Relaxed structures from a DFT study of these cases:
- bis(dimethylamino)dimethylsilane adsorbed on amorphous Al2O3 with 7.2 OH per nm²
- the reaction O-H* + SiMe2(NMe2)2 → O-SiMe2(NMe2)* + HNMe2 (SiMe2(NMe2)2 = bis(dimethylamino)dimethylsilane) on amorphous Al2O3 with 7.2 OH per nm²
- the reaction SiMe2(NMe2)2 → SiMe2(NMe2)* + NMe2* (SiMe2(NMe2)2 = bis(dimethylamino)dimethylsilane) on amorphous Al2O3 with 7.2 OH per nm²

They can include metastable forms and reference structures, such as a clean host or a free molecule. Learned potentials proposed many of the starting structures, and made any amorphous part.

A slab (Al36C6H32N2O61Si), relaxed in r2SCAN+rVV10 with the first 52 atoms held:
138
Lattice="10.3634 0 0 -0.0736 10.699 0 0 0 32.5" pbc="T T F"
H 0.559 4.656 6
H 9.607 0.713 6.198
H 5.632 10.403 6.731
O 0.467 5.129 6.828
O 9.748 10.666 6.761
H 9.216 6.821 7.071
O 5.081 10.394 7.52
H 5.85 3.325 7.611
H 1.074 0.032 7.696
O 8.667 6.339 7.703
O 9.895 2.857 7.856
O 7.309 9.059 7.923
O 7.394 1.112 8.008
O 5.21 2.731 8.013
O 2.407 3.369 8.13
Al 9.449 4.684 8.081
Al 1.776 5.05 8.104
O 2.843 6.349 8.106
Al 8.641 10.293 8.097
O 1.708 0.529 8.281
Al 1.059 2.227 8.485
Al 5.694 1.061 8.626
O 7.882 4.029 8.639
O 9.609 8.793 8.656
Al 8.473 2.212 8.85
Al 5.698 9.097 8.78
Al 8.071 7.672 8.858
O 3.776 9.044 9.201
Al 3.864 3.176 9.336
O 0.419 4.942 9.326
O 9.387 0.712 9.424
Al 3.141 7.388 9.432
O 4.031 1.361 9.509
O 6.329 7.542 9.528
Al 2.936 10.63 9.5
O 5.972 10.427 9.972
Al 6.879 4.149 10.114
O 0.801 2.328 10.245
O 5.134 4.168 10.174
Al 10.305 8.272 10.16
O 1.593 7.613 10.329
O 9.011 7.104 10.36
O 7.605 2.534 10.503
O 2.728 4.054 10.619
Al 0.226 0.58 10.739
O 4.096 6.629 10.674
Al 0.954 4.024 10.782
O 1.936 10.629 10.955
O 7.274 5.504 11.122
Al 5.875 6.843 11.183
O 9.971 9.604 11.252
Al 4.009 4.947 11.604
Al 5.901 10.123 11.648
Al 8.889 5.939 11.708
O 10.032 4.529 11.941
Al 8.03 1.829 12.089
Al 1.989 7.264 12.073
O 9.748 1.325 12.21
O 6.37 8.444 12.215
O 4.392 10.534 12.5
O 6.881 0.584 12.584
O 2.467 5.641 12.552
O 5.237 5.971 12.624
O 0.27 7.419 12.641
Al 2.556 10.388 12.681
O 4.541 3.561 12.757
Al 10.095 9.115 12.898
O 2.744 8.527 13.051
O 7.701 3.139 13.22
O 2.3 1.431 13.319
O 8.592 5.954 13.499
O 0.891 10.214 13.525
Al 0.405 1.194 13.702
Al 3.498 2.59 13.803
Al 6.039 3.339 13.789
Al 9.519 4.367 13.803
Al 7.06 8.445 13.905
Al 5.347 0.227 14.04
O 8.808 8.62 13.959
Al 2.228 5.342 14.285
Al 5.131 6.121 14.325
O 0.226 2.912 14.356
Al 9.915 6.99 14.402
O 5.072 1.909 14.493
O 0.511 5.474 14.517
H 1.151 3.267 14.641
O 2.614 3.728 14.777
O 6.611 9.968 14.786
O 9.443 0.872 14.925
O 3.471 6.551 14.85
O 6.453 7.13 14.907
Al 2.837 8.315 14.915
O 3.876 9.978 14.907
O 5.988 4.679 14.956
O 0.971 8.014 15.136
O 8.628 4.157 15.429
Al 7.525 5.594 15.54
Al 8.021 10.685 15.626
Al 9.188 2.495 15.823
O 8.902 6.808 15.942
H 0.732 8.473 15.948
H 3.86 10.09 15.871
O 7.616 1.609 16.272
H 8.666 7.692 16.287
H 3.845 4.385 16.568
O 3.027 8.583 16.683
O 8.478 9.497 16.829
H 6.952 2.057 16.856
H 4.282 2.248 17.002
O 10.098 2.467 17.303
H 2.676 7.918 17.276
H 0.512 3.023 17.367
H 3.888 5.93 17.409
C 4.02 4.854 17.534
H 5.684 7.227 17.478
H 9.11 9.807 17.483
H 5.181 0.87 17.644
N 6.984 5.527 17.611
H 7.379 7.625 17.711
C 4.838 1.887 17.863
H 9.033 5.892 17.998
C 6.596 6.926 17.992
N 6.011 2.74 18.123
H 8.59 4.195 18.078
H 3.243 4.503 18.22
Si 5.659 4.459 18.284
C 8.258 5.201 18.327
H 4.167 1.827 18.731
H 7.152 1.146 18.885
H 6.452 7.006 19.073
C 6.819 2.14 19.197
H 7.71 2.732 19.395
H 8.129 5.299 19.409
H 6.246 2.033 20.127
C 5.511 4.808 20.122
H 5.054 5.779 20.316
H 4.832 4.053 20.53
H 6.436 4.747 20.694

A slab (Al36C6H32N2O61Si), relaxed in r2SCAN+rVV10 with the first 52 atoms held:
138
Lattice="10.3634 0 0 -0.0736 10.699 0 0 0 32.5" pbc="T T F"
H 0.559 4.656 6
H 9.607 0.713 6.198
H 5.632 10.403 6.731
O 0.467 5.129 6.828
O 9.748 10.666 6.761
H 9.216 6.821 7.071
O 5.081 10.394 7.52
H 5.85 3.325 7.611
H 1.074 0.032 7.696
O 8.667 6.339 7.703
O 9.895 2.857 7.856
O 7.309 9.059 7.923
O 7.394 1.112 8.008
O 5.21 2.731 8.013
O 2.407 3.369 8.13
Al 9.449 4.684 8.081
Al 1.776 5.05 8.104
O 2.843 6.349 8.106
Al 8.641 10.293 8.097
O 1.708 0.529 8.281
Al 1.059 2.227 8.485
Al 5.694 1.061 8.626
O 7.882 4.029 8.639
O 9.609 8.793 8.656
Al 8.473 2.212 8.85
Al 5.698 9.097 8.78
Al 8.071 7.672 8.858
O 3.776 9.044 9.201
Al 3.864 3.176 9.336
O 0.419 4.942 9.326
O 9.387 0.712 9.424
Al 3.141 7.388 9.432
O 4.031 1.361 9.509
O 6.329 7.542 9.528
Al 2.936 10.63 9.5
O 5.972 10.427 9.972
Al 6.879 4.149 10.114
O 0.801 2.328 10.245
O 5.134 4.168 10.174
Al 10.305 8.272 10.16
O 1.593 7.613 10.329
O 9.011 7.104 10.36
O 7.605 2.534 10.503
O 2.728 4.054 10.619
Al 0.226 0.58 10.739
O 4.096 6.629 10.674
Al 0.954 4.024 10.782
O 1.936 10.629 10.955
O 7.274 5.504 11.122
Al 5.875 6.843 11.183
O 9.971 9.604 11.252
Al 4.009 4.947 11.604
Al 5.901 10.122 11.648
Al 8.89 5.939 11.708
O 10.033 4.529 11.942
Al 8.029 1.829 12.089
Al 1.988 7.264 12.073
O 9.748 1.325 12.21
O 6.37 8.444 12.214
O 4.392 10.533 12.499
O 6.88 0.584 12.584
O 2.466 5.64 12.552
O 5.237 5.972 12.624
O 0.269 7.419 12.641
Al 2.556 10.387 12.682
O 4.54 3.562 12.758
Al 10.095 9.115 12.898
O 2.745 8.526 13.051
O 7.699 3.139 13.22
O 2.299 1.432 13.318
O 8.593 5.955 13.499
O 0.891 10.214 13.525
Al 0.404 1.194 13.702
Al 3.497 2.591 13.803
Al 6.038 3.338 13.79
Al 9.522 4.369 13.805
Al 7.06 8.444 13.903
Al 5.347 0.228 14.038
O 8.808 8.622 13.96
Al 2.229 5.342 14.285
Al 5.13 6.121 14.325
O 0.225 2.912 14.36
Al 9.915 6.992 14.404
O 5.071 1.909 14.492
O 0.511 5.475 14.518
H 1.151 3.266 14.644
O 2.612 3.727 14.778
O 3.471 6.551 14.85
O 6.609 9.967 14.783
O 9.444 0.87 14.925
O 6.453 7.13 14.906
Al 2.837 8.315 14.915
O 3.873 9.981 14.903
O 5.988 4.679 14.956
O 0.971 8.015 15.138
O 8.628 4.158 15.428
Al 7.523 5.594 15.541
Al 8.018 10.685 15.621
Al 9.184 2.495 15.82
O 8.9 6.809 15.943
H 0.726 8.49 15.94
H 3.853 10.096 15.866
O 7.607 1.611 16.255
H 8.663 7.691 16.289
H 3.845 4.394 16.574
O 3.034 8.585 16.682
H 6.942 2.059 16.84
O 8.469 9.502 16.831
H 4.259 2.259 17.021
O 10.074 2.463 17.312
H 2.666 7.932 17.276
H 0.501 2.999 17.38
H 3.889 5.932 17.427
C 4.021 4.855 17.544
H 5.689 7.229 17.458
H 9.083 9.819 17.498
H 5.179 0.871 17.612
N 6.983 5.526 17.611
H 7.38 7.622 17.725
C 4.837 1.882 17.861
H 9.03 5.9 18
C 6.589 6.924 17.989
N 6.012 2.736 18.113
H 8.596 4.201 18.079
H 3.244 4.499 18.228
Si 5.662 4.454 18.285
C 8.259 5.206 18.329
H 4.188 1.8 18.744
H 7.156 1.135 18.854
H 6.425 7.002 19.067
C 6.832 2.128 19.174
H 7.729 2.716 19.36
H 8.128 5.303 19.41
H 6.272 2.02 20.112
C 5.525 4.791 20.126
H 5.074 5.763 20.331
H 4.844 4.036 20.531
H 6.453 4.72 20.692

A slab (Al36C6H32N2O61Si), relaxed in r2SCAN+rVV10 with the first 52 atoms held:
138
Lattice="10.3634 0 0 -0.0736 10.699 0 0 0 32.5" pbc="T T F"
H 0.559 4.656 6
H 9.607 0.713 6.198
H 5.632 10.403 6.731
O 0.467 5.129 6.828
O 9.748 10.666 6.761
H 9.216 6.821 7.071
O 5.081 10.394 7.52
H 5.85 3.325 7.611
H 1.074 0.032 7.696
O 8.667 6.339 7.703
O 9.895 2.857 7.856
O 7.309 9.059 7.923
O 7.394 1.112 8.008
O 5.21 2.731 8.013
O 2.407 3.369 8.13
Al 9.449 4.684 8.081
Al 1.776 5.05 8.104
O 2.843 6.349 8.106
Al 8.641 10.293 8.097
O 1.708 0.529 8.281
Al 1.059 2.227 8.485
Al 5.694 1.061 8.626
O 7.882 4.029 8.639
O 9.609 8.793 8.656
Al 8.473 2.212 8.85
Al 5.698 9.097 8.78
Al 8.071 7.672 8.858
O 3.776 9.044 9.201
Al 3.864 3.176 9.336
O 0.419 4.942 9.326
O 9.387 0.712 9.424
Al 3.141 7.388 9.432
O 4.031 1.361 9.509
O 6.329 7.542 9.528
Al 2.936 10.63 9.5
O 5.972 10.427 9.972
Al 6.879 4.149 10.114
O 0.801 2.328 10.245
O 5.134 4.168 10.174
Al 10.305 8.272 10.16
O 1.593 7.613 10.329
O 9.011 7.104 10.36
O 7.605 2.534 10.503
O 2.728 4.054 10.619
Al 0.226 0.58 10.739
O 4.096 6.629 10.674
Al 0.954 4.024 10.782
O 1.936 10.629 10.955
O 7.274 5.504 11.122
Al 5.875 6.843 11.183
O 9.971 9.604 11.252
Al 4.009 4.947 11.604
Al 5.886 10.121 11.643
Al 8.891 5.932 11.7
O 10.054 4.55 11.95
Al 8.013 1.816 12.088
Al 1.991 7.271 12.082
O 9.739 1.322 12.213
O 6.372 8.448 12.193
O 4.387 10.532 12.502
O 6.888 0.551 12.58
O 2.478 5.652 12.566
O 5.235 5.973 12.62
O 0.273 7.426 12.668
Al 2.55 10.398 12.69
O 4.518 3.568 12.763
Al 10.093 9.126 12.897
O 2.735 8.535 13.065
O 7.63 3.121 13.18
O 2.31 1.424 13.325
O 8.615 5.928 13.511
O 0.875 10.226 13.539
Al 0.391 1.208 13.718
Al 3.495 2.588 13.823
Al 6.011 3.33 13.784
Al 9.675 4.356 13.809
Al 7.065 8.507 13.874
Al 5.343 0.235 14.044
O 8.815 8.612 13.957
O 0.314 2.922 14.306
Al 2.269 5.356 14.306
Al 5.131 6.142 14.322
O 5.066 1.911 14.495
O 0.55 5.511 14.539
Al 9.962 7.039 14.456
H 1.241 3.25 14.635
O 2.641 3.744 14.794
O 6.49 7.145 14.811
O 6.612 9.987 14.789
O 9.405 0.935 14.946
O 6.046 4.716 14.915
O 3.495 6.569 14.877
Al 2.852 8.335 14.933
O 3.874 9.99 14.908
Al 7.646 5.63 15.094
O 0.991 8.041 15.181
O 8.653 4.136 15.336
Al 8.022 10.681 15.662
Al 9.091 2.505 15.901
O 8.86 6.742 15.944
H 3.888 10.075 15.878
H 0.864 8.316 16.097
H 8.566 7.59 16.337
O 7.571 1.556 16.38
O 3.022 8.59 16.702
O 8.464 9.427 16.792
H 3.036 4.465 17.039
H 6.953 1.684 17.172
O 10.083 2.551 17.314
H 6.706 4.32 17.287
H 3.087 7.822 17.268
H 4.59 5.205 17.409
H 4.255 1.215 17.464
H 0.192 3.365 17.493
H 9.078 9.666 17.49
H 5.318 10.54 17.49
C 3.704 4.755 17.856
C 4.955 0.654 18.084
H 2.228 2.555 18.445
C 6.871 4.321 18.368
H 7.893 3.971 18.54
H 3.197 5.524 18.462
N 6.022 1.539 18.554
N 4.054 3.602 18.66
H 6.793 5.345 18.738
H 7.271 10.623 18.789
H 4.397 0.181 18.902
Si 5.636 3.169 19.145
C 2.888 2.952 19.227
C 7.003 0.797 19.352
H 7.874 1.423 19.557
H 2.299 3.65 19.84
H 3.178 2.117 19.867
H 6.588 0.446 20.305
C 5.793 3.168 21.01
H 6.806 2.936 21.345
H 5.536 4.157 21.397
H 5.12 2.447 21.481

A slab (Al36C6H32N2O61Si), relaxed in r2SCAN+rVV10 with the first 52 atoms held:
138
Lattice="10.3634 0 0 -0.0736 10.699 0 0 0 32.5" pbc="T T F"
H 0.559 4.656 6
H 9.607 0.713 6.198
H 5.632 10.403 6.731
O 0.467 5.129 6.828
O 9.748 10.666 6.761
H 9.216 6.821 7.071
O 5.081 10.394 7.52
H 5.85 3.325 7.611
H 1.074 0.032 7.696
O 8.667 6.339 7.703
O 9.895 2.857 7.856
O 7.309 9.059 7.923
O 7.394 1.112 8.008
O 5.21 2.731 8.013
O 2.407 3.369 8.13
Al 9.449 4.684 8.081
Al 1.776 5.05 8.104
O 2.843 6.349 8.106
Al 8.641 10.293 8.097
O 1.708 0.529 8.281
Al 1.059 2.227 8.485
Al 5.694 1.061 8.626
O 7.882 4.029 8.639
O 9.609 8.793 8.656
Al 8.473 2.212 8.85
Al 5.698 9.097 8.78
Al 8.071 7.672 8.858
O 3.776 9.044 9.201
Al 3.864 3.176 9.336
O 0.419 4.942 9.326
O 9.387 0.712 9.424
Al 3.141 7.388 9.432
O 4.031 1.361 9.509
O 6.329 7.542 9.528
Al 2.936 10.63 9.5
O 5.972 10.427 9.972
Al 6.879 4.149 10.114
O 0.801 2.328 10.245
O 5.134 4.168 10.174
Al 10.305 8.272 10.16
O 1.593 7.613 10.329
O 9.011 7.104 10.36
O 7.605 2.534 10.503
O 2.728 4.054 10.619
Al 0.226 0.58 10.739
O 4.096 6.629 10.674
Al 0.954 4.024 10.782
O 1.936 10.629 10.955
O 7.274 5.504 11.122
Al 5.875 6.843 11.183
O 9.971 9.604 11.252
Al 4.009 4.947 11.604
Al 5.884 10.121 11.643
Al 8.891 5.932 11.7
O 10.055 4.55 11.95
Al 8.014 1.816 12.088
Al 1.991 7.269 12.083
O 9.739 1.322 12.211
O 6.371 8.45 12.196
O 4.386 10.535 12.502
O 6.885 0.553 12.58
O 2.481 5.652 12.571
O 5.235 5.972 12.621
O 0.273 7.424 12.666
Al 2.549 10.398 12.688
O 4.519 3.565 12.76
Al 10.093 9.125 12.897
O 2.734 8.536 13.064
O 7.631 3.123 13.177
O 2.312 1.422 13.327
O 8.615 5.924 13.511
O 0.874 10.226 13.538
Al 0.388 1.207 13.718
Al 3.494 2.588 13.822
Al 6.012 3.331 13.778
Al 9.677 4.355 13.809
Al 7.066 8.511 13.877
Al 5.347 0.236 14.043
O 8.816 8.606 13.955
O 0.319 2.921 14.305
Al 2.27 5.356 14.314
Al 5.132 6.144 14.323
O 5.068 1.913 14.497
O 0.55 5.51 14.538
Al 9.961 7.038 14.454
H 1.249 3.25 14.63
O 2.643 3.745 14.795
O 6.492 7.146 14.81
O 6.619 9.994 14.793
O 9.395 0.938 14.938
O 6.046 4.715 14.912
O 3.497 6.571 14.884
Al 2.85 8.336 14.931
O 3.891 9.976 14.909
Al 7.646 5.628 15.092
O 0.991 8.039 15.179
O 8.656 4.134 15.338
Al 8.021 10.69 15.675
Al 9.105 2.506 15.906
O 8.86 6.741 15.944
H 3.917 10.037 15.88
H 0.877 8.287 16.105
H 8.564 7.589 16.334
O 7.59 1.565 16.409
O 3.003 8.598 16.704
H 4.572 3.671 16.834
O 8.461 9.431 16.8
H 6.957 1.695 17.191
H 4.334 0.952 17.323
O 10.128 2.528 17.295
H 3.139 7.833 17.262
H 0.372 3.258 17.407
H 6.782 4.433 17.383
H 9.103 9.657 17.476
H 5.5 10.39 17.523
H 3.211 3.006 17.721
C 4.102 3.63 17.818
C 5.026 0.494 18.032
H 3.767 4.641 18.067
H 8.293 4.231 18.281
C 7.285 4.665 18.326
H 7.392 5.756 18.4
N 5.965 1.504 18.529
H 4.439 0.024 18.832
H 7.478 0.094 18.914
Si 5.254 3.013 19.139
C 6.946 0.896 19.434
N 6.509 4.14 19.435
H 7.677 1.644 19.744
H 6.477 0.461 20.328
H 3.496 2.007 20.532
C 4.339 2.675 20.731
C 7.125 4.403 20.717
H 8.13 3.961 20.788
H 7.232 5.483 20.882
H 3.933 3.594 21.157
H 4.961 2.199 21.491
H 6.519 4.001 21.528

A slab (Al36C6H32N2O61Si), relaxed in r2SCAN+rVV10 with the first 52 atoms held:
138
Lattice="10.3634 0 0 -0.0736 10.699 0 0 0 32.5" pbc="T T F"
H 0.559 4.656 6
H 9.607 0.713 6.198
H 5.632 10.403 6.731
O 0.467 5.129 6.828
O 9.748 10.666 6.761
H 9.216 6.821 7.071
O 5.081 10.394 7.52
H 5.85 3.325 7.611
H 1.074 0.032 7.696
O 8.667 6.339 7.703
O 9.895 2.857 7.856
O 7.309 9.059 7.923
O 7.394 1.112 8.008
O 5.21 2.731 8.013
O 2.407 3.369 8.13
Al 9.449 4.684 8.081
Al 1.776 5.05 8.104
O 2.843 6.349 8.106
Al 8.641 10.293 8.097
O 1.708 0.529 8.281
Al 1.059 2.227 8.485
Al 5.694 1.061 8.626
O 7.882 4.029 8.639
O 9.609 8.793 8.656
Al 8.473 2.212 8.85
Al 5.698 9.097 8.78
Al 8.071 7.672 8.858
O 3.776 9.044 9.201
Al 3.864 3.176 9.336
O 0.419 4.942 9.326
O 9.387 0.712 9.424
Al 3.141 7.388 9.432
O 4.031 1.361 9.509
O 6.329 7.542 9.528
Al 2.936 10.63 9.5
O 5.972 10.427 9.972
Al 6.879 4.149 10.114
O 0.801 2.328 10.245
O 5.134 4.168 10.174
Al 10.305 8.272 10.16
O 1.593 7.613 10.329
O 9.011 7.104 10.36
O 7.605 2.534 10.503
O 2.728 4.054 10.619
Al 0.226 0.58 10.739
O 4.096 6.629 10.674
Al 0.954 4.024 10.782
O 1.936 10.629 10.955
O 7.274 5.504 11.122
Al 5.875 6.843 11.183
O 9.971 9.604 11.252
Al 4.009 4.947 11.604
Al 5.91 10.125 11.648
Al 8.89 5.939 11.711
O 10.036 4.533 11.946
Al 8.041 1.829 12.085
Al 1.986 7.263 12.079
O 9.76 1.335 12.202
O 6.372 8.437 12.198
O 4.4 10.534 12.5
O 6.897 0.582 12.579
O 2.468 5.641 12.564
O 5.234 5.971 12.622
O 0.266 7.428 12.653
Al 2.563 10.391 12.682
O 4.537 3.554 12.759
Al 10.1 9.124 12.901
O 2.747 8.527 13.054
O 7.71 3.141 13.214
O 2.317 1.439 13.325
O 8.599 5.964 13.504
O 0.898 10.226 13.518
Al 0.426 1.212 13.688
Al 3.508 2.598 13.836
Al 6.045 3.349 13.763
Al 9.528 4.371 13.816
Al 7.053 8.425 13.882
Al 5.341 0.222 14.044
O 8.798 8.667 13.968
Al 2.231 5.341 14.303
Al 5.13 6.122 14.324
O 0.238 2.918 14.366
Al 9.918 6.997 14.419
O 5.1 1.912 14.509
O 0.511 5.479 14.53
H 1.164 3.275 14.657
O 2.617 3.733 14.803
O 6.597 9.941 14.762
O 9.442 0.882 14.879
O 6.003 4.685 14.926
O 3.474 6.549 14.867
O 6.452 7.131 14.899
Al 2.834 8.317 14.92
O 3.862 9.996 14.906
O 0.965 8.027 15.139
O 8.618 4.135 15.438
Al 8.078 10.588 15.526
Al 7.531 5.602 15.561
Al 9.163 2.466 15.813
O 8.888 6.815 15.945
H 3.851 10.089 15.873
H 0.742 8.461 15.971
O 7.61 1.481 16.263
H 8.671 7.691 16.328
H 6.746 1.771 16.553
O 3.015 8.596 16.681
O 8.605 9.45 16.74
H 5.905 3.668 16.957
H 4.844 5.795 17.038
O 10.032 2.367 17.31
H 2.814 7.872 17.273
H 0.578 2.66 17.358
H 5.756 7.267 17.413
N 6.877 5.45 17.541
H 9.102 9.832 17.467
C 5.61 6.225 17.688
C 6.527 4.02 17.781
H 7.436 3.423 17.852
H 9.863 4.583 17.909
H 10.221 6.303 17.889
H 7.774 8.313 18.395
C 9.785 5.505 18.488
H 5.972 3.916 18.716
H 5.237 6.167 18.716
Si 8.034 5.912 18.931
C 7.744 7.705 19.3
H -0.005 5.387 19.41
H 8.964 3.423 19.836
H 6.791 7.899 19.792
H 8.538 8.052 19.967
N 7.633 4.987 20.326
H 7.398 2.884 20.449
C 8.174 3.657 20.55
H 5.682 4.586 21.063
H 6.17 6.29 21.09
C 6.531 5.271 21.22
H 8.587 3.575 21.563
H 6.845 5.159 22.265

A slab (Al36C6H32N2O61Si), relaxed in r2SCAN+rVV10 with the first 52 atoms held:
138
Lattice="10.3634 0 0 -0.0736 10.699 0 0 0 32.5" pbc="T T F"
H 0.559 4.656 6
H 9.607 0.713 6.198
H 5.632 10.403 6.731
O 0.467 5.129 6.828
O 9.748 10.666 6.761
H 9.216 6.821 7.071
O 5.081 10.394 7.52
H 5.85 3.325 7.611
H 1.074 0.032 7.696
O 8.667 6.339 7.703
O 9.895 2.857 7.856
O 7.309 9.059 7.923
O 7.394 1.112 8.008
O 5.21 2.731 8.013
O 2.407 3.369 8.13
Al 9.449 4.684 8.081
Al 1.776 5.05 8.104
O 2.843 6.349 8.106
Al 8.641 10.293 8.097
O 1.708 0.529 8.281
Al 1.059 2.227 8.485
Al 5.694 1.061 8.626
O 7.882 4.029 8.639
O 9.609 8.793 8.656
Al 8.473 2.212 8.85
Al 5.698 9.097 8.78
Al 8.071 7.672 8.858
O 3.776 9.044 9.201
Al 3.864 3.176 9.336
O 0.419 4.942 9.326
O 9.387 0.712 9.424
Al 3.141 7.388 9.432
O 4.031 1.361 9.509
O 6.329 7.542 9.528
Al 2.936 10.63 9.5
O 5.972 10.427 9.972
Al 6.879 4.149 10.114
O 0.801 2.328 10.245
O 5.134 4.168 10.174
Al 10.305 8.272 10.16
O 1.593 7.613 10.329
O 9.011 7.104 10.36
O 7.605 2.534 10.503
O 2.728 4.054 10.619
Al 0.226 0.58 10.739
O 4.096 6.629 10.674
Al 0.954 4.024 10.782
O 1.936 10.629 10.955
O 7.274 5.504 11.122
Al 5.875 6.843 11.183
O 9.971 9.604 11.252
Al 4.009 4.947 11.604
Al 5.887 10.118 11.64
Al 8.895 5.933 11.701
O 10.055 4.546 11.953
Al 8.014 1.816 12.088
Al 1.985 7.267 12.083
O 9.742 1.329 12.207
O 6.373 8.447 12.194
O 4.389 10.526 12.5
O 6.885 0.551 12.579
O 2.478 5.652 12.57
O 5.232 5.975 12.623
O 0.26 7.412 12.654
Al 2.552 10.399 12.689
O 4.513 3.567 12.759
Al 10.098 9.118 12.898
O 2.722 8.537 13.068
O 7.63 3.127 13.173
O 2.313 1.426 13.326
O 8.609 5.918 13.513
O 0.872 10.23 13.539
Al 0.391 1.212 13.711
Al 3.496 2.591 13.828
Al 6.01 3.339 13.771
Al 9.671 4.35 13.812
Al 7.063 8.505 13.876
Al 5.359 0.234 14.035
O 8.814 8.607 13.959
O 0.321 2.922 14.317
Al 2.267 5.357 14.312
Al 5.118 6.15 14.326
O 5.079 1.912 14.482
O 0.547 5.511 14.539
Al 9.947 7.03 14.457
H 1.248 3.251 14.643
O 2.653 3.751 14.806
O 6.485 7.145 14.81
O 6.627 9.99 14.792
O 9.388 0.942 14.915
O 6.033 4.718 14.912
O 3.48 6.582 14.885
Al 2.829 8.347 14.94
O 3.891 9.985 14.907
Al 7.633 5.619 15.089
O 0.955 8.051 15.171
O 8.641 4.119 15.342
Al 8.05 10.659 15.664
Al 9.104 2.491 15.904
O 8.846 6.72 15.944
H 3.877 10.108 15.872
H 0.715 8.536 15.97
H 8.576 7.571 16.346
O 7.616 1.512 16.444
H 4.072 1.557 16.615
O 2.98 8.642 16.698
O 8.596 9.391 16.734
H 7.012 1.702 17.232
O 10.096 2.519 17.314
H 2.797 7.915 17.293
H 3.198 2.832 17.435
H 0.376 3.219 17.421
H 5.452 3.772 17.361
C 3.547 1.802 17.541
H 2.661 1.164 17.618
H 8.887 9.642 17.612
H 7.148 3.969 17.82
H 5.15 9.188 17.784
H 6.44 10.395 17.956
C 6.161 3.659 18.182
C 5.74 9.769 18.507
N 6.223 2.26 18.62
Si 4.656 1.533 19.014
H 5.882 4.34 18.999
H 6.336 9.062 19.099
H 8.251 2.326 19.187
N 4.911 10.585 19.376
H 3.272 9.241 19.495
C 7.277 2.092 19.63
H 7.287 1.061 19.984
C 3.975 9.785 20.142
H 3.918 3.429 20.401
C 3.907 2.342 20.522
H 7.122 2.751 20.495
H 2.863 2.053 20.663
H 4.514 9.045 20.747
H 3.397 10.411 20.823
H 4.455 2.1 21.435

A slab (Al36C4H25NO61Si), relaxed in r2SCAN+rVV10 with the first 52 atoms held:
128
Lattice="10.3634 0 0 -0.0736 10.699 0 0 0 32.5" pbc="T T F"
H 0.559 4.656 6
H 9.607 0.713 6.199
H 5.632 10.403 6.731
O 0.467 5.129 6.829
O 9.748 10.666 6.761
H 9.216 6.821 7.071
O 5.081 10.394 7.52
H 5.85 3.325 7.611
H 1.074 0.032 7.696
O 8.667 6.339 7.703
O 9.895 2.857 7.856
O 7.309 9.059 7.923
O 7.394 1.112 8.008
O 5.21 2.731 8.013
O 2.407 3.369 8.13
Al 9.449 4.684 8.081
Al 1.776 5.05 8.104
O 2.843 6.349 8.106
Al 8.641 10.293 8.097
O 1.708 0.529 8.281
Al 1.059 2.227 8.485
Al 5.694 1.061 8.626
O 7.882 4.029 8.639
O 9.609 8.793 8.656
Al 8.473 2.212 8.85
Al 5.698 9.097 8.78
Al 8.071 7.672 8.858
O 3.776 9.044 9.201
Al 3.864 3.176 9.336
O 0.419 4.942 9.326
O 9.387 0.712 9.424
Al 3.141 7.388 9.432
O 4.031 1.361 9.509
O 6.329 7.542 9.528
Al 2.936 10.63 9.5
O 5.972 10.427 9.972
Al 6.879 4.149 10.114
O 0.801 2.328 10.245
O 5.134 4.168 10.174
Al 10.305 8.272 10.16
O 1.593 7.613 10.329
O 9.011 7.104 10.36
O 7.605 2.534 10.503
O 2.728 4.054 10.619
Al 0.226 0.58 10.739
O 4.096 6.629 10.674
Al 0.954 4.024 10.781
O 1.936 10.629 10.955
O 7.274 5.504 11.122
Al 5.875 6.843 11.183
O 9.971 9.604 11.252
Al 4.009 4.947 11.604
Al 5.898 10.115 11.641
Al 8.884 5.949 11.732
O 10.054 4.557 11.968
Al 8.019 1.822 12.089
Al 1.984 7.262 12.081
O 9.75 1.346 12.181
O 6.379 8.436 12.195
O 4.387 10.515 12.488
O 6.888 0.56 12.57
O 2.473 5.643 12.566
O 5.233 5.972 12.62
O 0.257 7.414 12.657
Al 2.552 10.387 12.688
O 4.51 3.562 12.756
Al 10.092 9.119 12.897
O 2.728 8.523 13.067
O 7.644 3.124 13.194
O 2.298 1.432 13.3
O 0.873 10.228 13.532
O 8.608 5.938 13.571
Al 0.396 1.216 13.67
Al 3.489 2.583 13.813
Al 6.009 3.319 13.77
Al 9.649 4.381 13.828
Al 7.061 8.463 13.879
Al 5.327 0.221 14.031
O 8.814 8.609 13.968
Al 2.274 5.345 14.305
Al 5.136 6.122 14.322
O 0.296 2.914 14.359
O 5.056 1.898 14.479
Al 9.951 7.039 14.459
O 0.56 5.52 14.555
H 1.249 3.252 14.654
O 9.342 0.931 14.796
O 2.618 3.724 14.798
O 6.495 7.116 14.842
O 6.586 9.959 14.758
O 6.001 4.675 14.915
O 3.492 6.556 14.875
Al 2.848 8.326 14.941
O 3.839 10.01 14.892
O 0.976 8.064 15.185
Al 7.575 5.575 15.315
O 8.678 4.122 15.379
Al 8.029 10.661 15.579
Al 9.164 2.459 15.798
H 0.699 8.658 15.896
H 3.821 10.133 15.856
O 8.952 6.826 16.008
O 7.567 1.559 16.282
H 8.583 8.669 16.525
O 3.091 8.601 16.687
O 8.598 9.595 16.784
H 7.108 1.675 17.112
H 0.394 4.809 17.113
O 10.02 2.306 17.283
H 6.27 7.433 17.311
H 2.806 7.928 17.303
H 0.555 2.607 17.401
N 7.3 5.569 17.396
H 5.234 6.003 17.389
H 6.249 3.758 17.563
Si 8.919 6.356 17.592
C 6.162 6.448 17.762
H 7.997 3.644 17.925
C 7.103 4.255 18.032
C -0.005 5.275 18.011
H 0.764 5.919 18.448
H 10.127 4.492 18.733
H 6.085 6.553 18.848
H 7.978 8.341 18.827
C 8.821 7.66 18.902
H 9.724 8.272 18.899
H 6.893 4.374 19.1
H 8.78 7.134 19.864
